Relaxed surfaces of MgHgS2 (I-42d)

Miller indices refer to the conventional cell with roughly a = 5.8 Å, c = 11.5 Å. A slab's termination, or an adsorbate's site, needn't be the most stable one. Unless it was free, the lattice is the bulk crystal's, which may come from another functional.

A (001) slab (6 Hg, 6 Mg and 12 S atoms), relaxed in r2SCAN+rVV10:
24
Lattice="5.7417 0 0 0 5.7417 0 0 0 31.6989" pbc="T T F"
S 1.025 1.182 7.026
Hg 2.777 0.984 8.525
Mg 0.266 2.656 8.693
S 1.645 4.203 9.913
S 4.434 1.521 10.169
Mg 2.881 2.868 11.526
Hg 0.148 5.394 11.47
S 1.513 1.383 12.901
S 4.206 4.295 12.986
Mg 2.864 0.017 14.4
Hg 0.038 2.82 14.393
S 4.306 1.33 15.849
S 1.435 4.401 15.849
Mg 0.007 0.017 17.299
Hg 2.832 2.82 17.306
S 4.407 4.295 18.713
S 1.358 1.383 18.798
Mg 5.731 2.868 20.173
Hg 2.723 5.394 20.229
S 4.179 1.521 21.53
S 1.226 4.203 21.786
Mg 2.605 2.656 23.006
Hg 0.094 0.984 23.174
S 1.846 1.182 24.672

A (110) slab (10 Hg, 10 Mg and 20 S atoms), relaxed in r2SCAN+rVV10 with the first 16 atoms held:
40
Lattice="7.074 0 0 -2.4138 6.6495 0 0 0 32.7426" pbc="T T F"
S -1.272 5.756 13.25
Hg 3.537 0 13.326
Mg -1.207 3.325 13.326
S 3.56 2.556 13.403
S 0.023 2.556 15.28
Hg 0 0 15.356
Mg 2.33 3.325 15.356
S 2.265 5.756 15.433
S 3.472 2.431 17.31
Mg 3.537 0 17.386
Hg -1.207 3.325 17.386
S -1.184 5.881 17.463
S 2.353 5.881 19.34
Mg 0 0 19.416
Hg 2.33 3.325 19.416
S -0.065 2.431 19.493
S -0.033 2.575 6.985
S 2.099 5.824 7.151
Mg 2.058 3.508 7.647
Hg 6.645 0.237 7.684
Hg -1.13 3.345 9.111
Mg 3.49 0.016 9.184
S 3.507 2.456 9.22
S -1.226 5.889 9.36
S 2.311 5.899 11.182
Mg 7.043 0.009 11.327
S -0.091 2.451 11.336
Hg 2.303 3.338 11.335
Hg 3.51 0.013 21.408
Mg 5.836 3.333 21.415
S -1.298 5.775 21.407
S 3.518 2.574 21.56
S -0.019 2.564 23.383
S 2.3 5.781 23.523
Hg 0.076 0.02 23.632
Mg 2.283 3.341 23.559
Mg 3.265 0.183 25.096
Hg 5.438 3.562 25.059
S 3.306 2.499 25.591
S -1.24 5.899 25.758

A (102) slab (16 Hg, 16 Mg and 32 S atoms), relaxed in r2SCAN+rVV10 with the first 30 atoms held:
64
Lattice="5.7417 0 0 0 16.3126 0 0 0 28.7464" pbc="T T F"
Mg 2.871 2.057 11.315
S 1.543 4.096 11.315
Mg 2.871 6.135 11.315
Hg 2.871 10.214 11.315
S 1.327 12.253 11.315
Hg 2.871 14.292 11.315
S 1.435 8.098 11.391
S 4.306 6.23 13.277
Hg 0 0.036 13.354
S 4.198 2.075 13.354
Hg 0 4.114 13.354
Mg 0 8.193 13.354
S 4.414 10.232 13.354
Mg 0 12.271 13.354
S 4.306 14.234 13.43
S 1.435 12.365 15.316
S 1.543 0.054 15.393
Mg 2.871 2.094 15.393
Hg 2.871 6.172 15.393
S 1.327 8.211 15.393
Hg 2.871 10.25 15.393
Mg 2.871 14.328 15.393
S 1.435 4.057 15.469
Hg 0 0.073 17.432
S 4.306 2.188 17.355
Mg 0 4.151 17.432
S 4.414 6.19 17.432
Mg 0 8.229 17.432
Hg 0 12.307 17.432
S 4.198 14.346 17.432
S 1.386 4.131 6.971
S 1.48 8.131 7.021
S 1.249 0.002 7.095
S 1.311 12.109 7.197
Mg 2.572 6.101 7.581
Mg 2.564 10.153 7.639
Hg 2.491 2.03 7.712
Hg 2.41 14.242 7.716
Hg 0.121 4.12 9.146
Hg 0.145 8.124 9.145
Mg 5.724 0.01 9.183
S 4.349 10.215 9.228
Mg 0.001 12.215 9.228
S 4.24 6.125 9.295
S 4.419 14.266 9.266
S 4.354 2.02 9.374
S 1.414 0.093 11.196
S 4.284 10.193 17.55
S 1.483 8.266 19.372
S 1.478 0.071 19.518
S 1.369 4.161 19.452
S 1.548 12.332 19.481
Mg 2.871 14.384 19.519
Hg 3.016 2.162 19.601
Hg 2.992 6.166 19.6
Mg 2.853 10.276 19.564
Hg 5.362 8.256 21.034
Hg 5.281 12.356 21.03
Mg 5.435 0.133 21.107
Mg 5.443 4.185 21.165
S 4.181 14.49 21.549
S 4.351 2.155 21.725
S 4.119 10.285 21.651
S 4.257 6.155 21.775
